Relaxed structures: Fm-3m Pb(100) on Fm-3m NdS(100)

5 cells of Pb(100) on 4 of NdS(100), with [031] along [011]; the film is strained by +3.4% and +3.4% in the plane and −5.7% along its normal. The learned potential PET-MAD placed the film on the substrate, for up to three pairs of terminations. DFT then relaxed up to 6 Å on each side of the interface, with the rest of the substrate held and the rest of the film rigid, and the same atoms of each slab alone.

The interface (Nd20Pb25S20), relaxed in r2SCAN+rVV10:
65
Lattice="8.111 0 0 0 8.111 0 0 0 38.4" pbc="T T F"
S 2.029 2.035 6.946
S 6.084 2.035 6.946
S 2.029 6.091 6.946
S 6.084 6.091 6.946
Nd 0 0.007 7.204
Nd 4.055 0.007 7.204
Nd 0 4.062 7.204
Nd 4.055 4.062 7.204
S 0 0.006 10.033
S 4.055 0.006 10.033
Nd 2.029 2.033 10.015
Nd 6.085 2.033 10.015
S 0 4.062 10.033
S 4.055 4.062 10.033
Nd 2.029 6.089 10.015
Nd 6.085 6.089 10.015
Nd 0 0 12.972
Nd 4.056 0 12.972
S 2.028 2.028 12.972
S 6.083 2.028 12.972
Nd 0 4.056 12.972
Nd 4.056 4.056 12.972
S 2.028 6.083 12.972
S 6.083 6.083 12.972
Nd 2.036 2.018 15.823
Nd 6.092 2.021 15.815
S 0.01 4.045 15.821
S 4.068 4.047 15.844
Nd 2.04 6.071 15.826
Nd 6.097 6.075 15.819
S 0.011 8.101 15.849
S 4.066 8.103 15.91
Nd 0.021 4.047 18.627
S 2.05 2.03 18.678
S 6.125 2.01 18.659
Nd 4.069 4.035 18.673
S 6.102 6.05 18.669
S 2.032 6.065 18.686
Nd 0.033 8.098 18.682
Nd 4.074 8.085 18.808
Pb 1.932 0.5 21.844
Pb 5.046 2.159 21.803
Pb 6.715 7.164 21.842
Pb 3.604 5.504 21.874
Pb 0.256 3.776 21.997
Pb 1.086 6.247 23.946
Pb 7.571 1.362 23.989
Pb 2.723 3.001 23.963
Pb 5.944 4.627 23.972
Pb 4.329 7.888 24.044
Pb 1.897 0.57 26.277
Pb 5.142 2.192 26.277
Pb 0.275 3.814 26.277
Pb 3.52 5.437 26.277
Pb 6.764 7.059 26.277
Pb 7.576 1.377 28.727
Pb 2.709 3 28.727
Pb 5.954 4.622 28.727
Pb 1.087 6.244 28.727
Pb 4.332 7.866 28.727
Pb 1.9 0.567 30.981
Pb 5.145 2.189 30.981
Pb 0.278 3.811 30.981
Pb 3.522 5.433 30.981
Pb 6.767 7.055 30.981

The strained slab of Fm-3m Pb(100) alone (Pb25), relaxed in r2SCAN+rVV10:
25
Lattice="8.111 0 0 0 8.111 0 0 0 22.4" pbc="T T F"
Pb 1.975 0.52 6.853
Pb 5.219 2.143 6.853
Pb 0.353 3.765 6.853
Pb 3.597 5.387 6.853
Pb 6.841 7.009 6.853
Pb 7.652 1.331 8.916
Pb 2.786 2.953 8.916
Pb 6.03 4.575 8.916
Pb 1.163 6.198 8.916
Pb 4.408 7.82 8.916
Pb 1.974 0.521 11.184
Pb 5.218 2.143 11.184
Pb 0.352 3.765 11.184
Pb 3.596 5.388 11.184
Pb 6.841 7.01 11.184
Pb 7.652 1.328 13.633
Pb 2.786 2.95 13.633
Pb 6.03 4.573 13.633
Pb 1.164 6.195 13.633
Pb 4.408 7.817 13.633
Pb 1.977 0.517 15.887
Pb 5.221 2.14 15.887
Pb 0.355 3.762 15.887
Pb 3.599 5.384 15.887
Pb 6.843 7.006 15.887
